Relaxed surfaces of CdLu2Se4 (Fd-3m)

Miller indices refer to the conventional cell with roughly a = 11.5 Å. A slab's termination, or an adsorbate's site, needn't be the most stable one. Unless it was free, the lattice is the bulk crystal's, which may come from another functional.

A (100) slab (8 Cd, 16 Lu and 32 Se atoms), relaxed in r2SCAN+rVV10 with the first 26 atoms held:
56
Lattice="8.1322 0 0 0 16.2644 0 0 0 26.7407" pbc="T T F"
Se 1.911 2.033 11.847
Se 6.221 2.033 11.847
Se 1.911 10.165 11.847
Se 6.221 10.165 11.847
Lu 0 0 11.933
Lu 0 4.066 11.933
Lu 0 8.132 11.933
Lu 0 12.198 11.933
Se 1.911 6.099 12.019
Se 6.221 6.099 12.019
Se 1.911 14.231 12.019
Se 6.221 14.231 12.019
Cd 4.066 2.033 13.37
Cd 4.066 10.165 13.37
Se 0 4.188 14.722
Se 0 8.01 14.722
Se 0 12.32 14.722
Se 0 16.143 14.722
Lu 2.033 6.099 14.808
Lu 6.099 6.099 14.808
Lu 2.033 14.231 14.808
Lu 6.099 14.231 14.808
Se 4.066 4.188 14.894
Se 4.066 8.01 14.894
Se 4.066 12.32 14.894
Se 4.066 16.143 14.894
Se 4.066 4.035 8.697
Se 4.066 8.163 8.697
Se 4.066 0.206 8.841
Se 4.066 11.992 8.841
Cd 0 14.231 8.892
Se 0 0.387 9.019
Se 0 11.812 9.019
Se 0 3.859 9.147
Se 0 8.34 9.147
Lu 2.177 2.203 9.207
Lu 5.955 2.203 9.207
Lu 2.177 9.995 9.207
Lu 5.955 9.995 9.207
Cd 4.066 14.231 10.237
Cd 4.066 6.099 10.373
Cd 0 2.229 16.497
Cd 0 9.97 16.497
Lu 4.066 0.357 17.517
Lu 4.066 11.841 17.517
Lu 4.066 4.165 17.554
Se 2.148 6.099 17.59
Se 5.984 6.099 17.59
Lu 4.066 8.034 17.554
Cd 0 14.231 17.676
Se 2.437 14.231 17.717
Se 5.696 14.231 17.717
Se 2.157 2.109 18.001
Se 5.976 2.109 18.001
Se 2.157 10.089 18.001
Se 5.976 10.089 18.001

A (111) slab (8 Cd, 16 Lu and 32 Se atoms), relaxed in r2SCAN+rVV10:
56
Lattice="8.1322 0 0 0 14.0854 0 0 0 28.5198" pbc="T T F"
Lu 6.099 3.478 8.157
Se 2.033 8.404 9.11
Se 0.254 11.694 9.141
Se 3.812 11.694 9.141
Se 4.114 4.604 9.313
Se 8.085 4.604 9.313
Se 6.099 1.225 9.367
Se 6.099 8.186 9.363
Se 2.033 1.228 9.461
Cd 6.099 12.506 9.674
Cd 2.033 6.163 10.234
Lu 0.022 9.446 10.694
Lu 4.044 9.446 10.694
Lu 2.033 12.91 10.837
Lu 6.099 5.993 10.924
Lu 0.078 2.255 11.029
Lu 3.988 2.255 11.029
Se 2.033 10.541 12.343
Se 6.099 3.555 12.362
Se 6.099 10.456 12.442
Se 4.116 7.121 12.479
Se 8.082 7.121 12.479
Se 0.115 0.026 12.626
Se 3.952 0.026 12.626
Se 2.033 3.413 12.632
Cd 2.033 5.899 13.61
Cd 6.099 12.839 13.6
Lu 6.099 8.305 14.171
Lu 2.033 1.086 14.349
Cd 6.099 3.491 14.91
Cd 2.033 10.636 14.92
Se 6.099 5.978 15.888
Se 4.181 9.364 15.894
Se 8.018 9.364 15.894
Se 0.05 2.27 16.041
Se 4.016 2.27 16.041
Se 2.033 13.02 16.078
Se 2.033 5.835 16.158
Se 6.099 12.934 16.176
Lu 4.145 7.136 17.491
Lu 8.054 7.136 17.491
Lu 2.033 3.398 17.595
Lu 6.099 10.565 17.683
Lu 4.088 14.03 17.826
Lu 8.11 14.03 17.826
Cd 6.099 3.227 18.286
Cd 2.033 10.97 18.846
Se 6.099 8.162 19.058
Se 2.033 1.204 19.157
Se 0.048 4.786 19.207
Se 4.019 4.786 19.207
Se 2.033 8.166 19.153
Se 6.099 0.986 19.41
Se 4.32 11.781 19.379
Se 7.878 11.781 19.379
Lu 2.033 5.913 20.363

A (100) slab (4 Cd, 8 Lu and 16 Se atoms), relaxed in r2SCAN+rVV10 with the first 14 atoms held:
28
Lattice="8.1322 0 0 0 8.1322 0 0 0 25.3892" pbc="T T F"
Cd 2.033 4.066 10.495
Se 6.099 1.911 11.847
Se 6.099 6.221 11.847
Lu 0 0 11.933
Lu 4.066 0 11.933
Se 2.033 1.911 12.019
Se 2.033 6.221 12.019
Cd 6.099 4.066 13.37
Se 0.122 0 14.722
Se 3.944 0 14.722
Lu 2.033 2.033 14.808
Lu 2.033 6.099 14.808
Se 0.122 4.066 14.894
Se 3.944 4.066 14.894
Se 4.141 4.066 8.805
Se 8.057 4.066 8.805
Se 4.448 0 8.903
Se 7.75 0 8.903
Lu 6.099 2.257 9.242
Lu 6.099 5.875 9.242
Cd 2.033 0 9.337
Cd 6.099 0 16.647
Se 2.033 2.16 17.516
Se 2.033 5.973 17.516
Lu 0.011 4.066 17.568
Lu 4.055 4.066 17.568
Se 6.099 2.249 17.917
Se 6.099 5.883 17.917

A (311) slab (6 Cd, 12 Lu and 24 Se atoms), relaxed in r2SCAN+rVV10 with the first 18 atoms held:
42
Lattice="8.1322 0 0 -4.0661 13.4857 0 0 0 25.6427" pbc="T T F"
Se 0.122 1.263 11.088
Se 3.944 1.263 11.088
Se -2.033 8.116 11.14
Se 2.033 8.042 11.295
Cd 6.099 5.517 11.599
Lu 2.033 3.065 12.032
Lu 0 9.808 12.032
Lu 4.066 9.808 12.032
Cd 6.099 0.613 12.466
Se -2.033 11.573 12.769
Se 2.033 11.5 12.925
Se 0.122 4.867 12.977
Se 3.944 4.867 12.977
Lu 2.033 6.743 13.766
Se 2.033 1.986 14.607
Se 0.122 8.619 14.555
Se 3.944 8.619 14.555
Se 6.099 1.912 14.763
Se 4.406 7.591 7.286
Se 6.114 1.064 7.364
Se 2.024 0.836 7.863
Lu -0.044 2.483 8.717
Lu 4.108 2.455 8.696
Lu -2.371 9.24 8.73
Cd 1.845 12.398 8.667
Se 6.082 4.294 9.236
Cd 3.085 6.687 9.241
Se -0.188 10.89 9.34
Se 2.07 4.247 9.399
Se 4.034 11.115 9.518
Lu -2.027 12.911 10.225
Cd -1.784 12.854 15.22
Cd -2.044 7.316 15.305
Lu 4.045 3.81 15.429
Lu 2.053 10.53 15.443
Lu 0.032 3.666 15.773
Se 2.078 5.475 16.212
Se 4.195 11.852 16.428
Se 6.046 5.222 16.668
Se 0.349 12.225 16.674
Lu 6.623 0.39 16.901
Se -0.191 2.297 18.036

A (310) slab (12 Cd, 24 Lu and 48 Se atoms), relaxed in r2SCAN+rVV10 with the first 28 atoms held:
84
Lattice="11.5007 0 0 0 18.1841 0 0 0 25.4047" pbc="T T F"
Se 5.836 6.31 11.257
Se 11.415 15.402 11.257
Cd 10.063 1.818 11.366
Lu 8.625 6.364 11.366
Cd 7.188 10.91 11.366
Lu 8.625 15.457 11.366
Se 11.415 6.419 11.475
Se 5.836 15.511 11.475
Se 2.961 0.109 12.221
Se 2.789 9.201 12.221
Lu 5.75 0 12.275
Se 8.712 8.983 12.329
Lu 0 9.092 12.275
Se 8.539 18.075 12.329
Se 5.664 2.673 13.075
Se 0.086 11.765 13.075
Lu 2.875 2.728 13.184
Cd 4.313 7.274 13.184
Lu 2.875 11.82 13.184
Cd 1.438 16.366 13.184
Se 0.086 2.782 13.293
Se 5.664 11.874 13.293
Se 8.712 5.564 14.039
Se 8.539 14.656 14.039
Se 2.789 5.346 14.148
Lu 0 5.455 14.093
Se 2.961 14.438 14.148
Lu 5.75 14.547 14.093
Se 11.359 5.378 7.364
Se 5.892 14.47 7.364
Se 6.032 4.742 7.753
Se 11.219 13.834 7.753
Lu 8.707 4.987 8.004
Lu 8.544 14.079 8.004
Se 2.971 7.486 8.402
Se 2.78 16.578 8.402
Cd 11.114 7.704 8.502
Cd 6.137 16.796 8.502
Lu 5.644 7.303 8.805
Se 8.426 7.508 8.775
Lu 0.107 16.395 8.805
Se 8.825 16.6 8.775
Se 0.053 0.932 9.284
Se 5.698 10.024 9.284
Se 5.555 0.927 9.525
Cd 1.556 5.448 9.456
Se 0.195 10.019 9.525
Cd 4.194 14.54 9.456
Lu 2.718 0.805 9.669
Lu 3.032 9.897 9.669
Se 2.969 3.496 10.445
Lu 5.763 3.63 10.36
Se 8.577 3.765 10.352
Se 2.781 12.589 10.445
Lu 11.488 12.722 10.36
Se 8.674 12.857 10.352
Se 11.486 8.142 14.885
Se 5.765 17.235 14.885
Se 5.813 8.309 15.047
Se 11.438 17.401 15.047
Cd 7.318 3.534 15.092
Cd 9.933 12.627 15.092
Lu 8.654 8.18 15.275
Lu 8.597 17.272 15.275
Lu 11.343 1.973 15.808
Lu 5.908 11.065 15.808
Se 2.664 1.837 15.884
Se 3.086 10.929 15.884
Se 8.718 1.657 16.173
Se 8.533 10.749 16.173
Cd 2.108 8.533 16.358
Cd 3.643 17.625 16.358
Se 0.116 4.51 16.697
Lu 2.842 4.542 16.713
Lu 2.908 13.634 16.713
Se 5.634 13.602 16.697
Se 5.529 4.128 16.942
Se 0.221 13.22 16.942
Lu 5.833 6.723 17.243
Lu 11.418 15.815 17.243
Se 8.303 7.269 17.726
Se 8.948 16.361 17.726
Se 3.188 6.956 18.043
Se 2.562 16.048 18.043
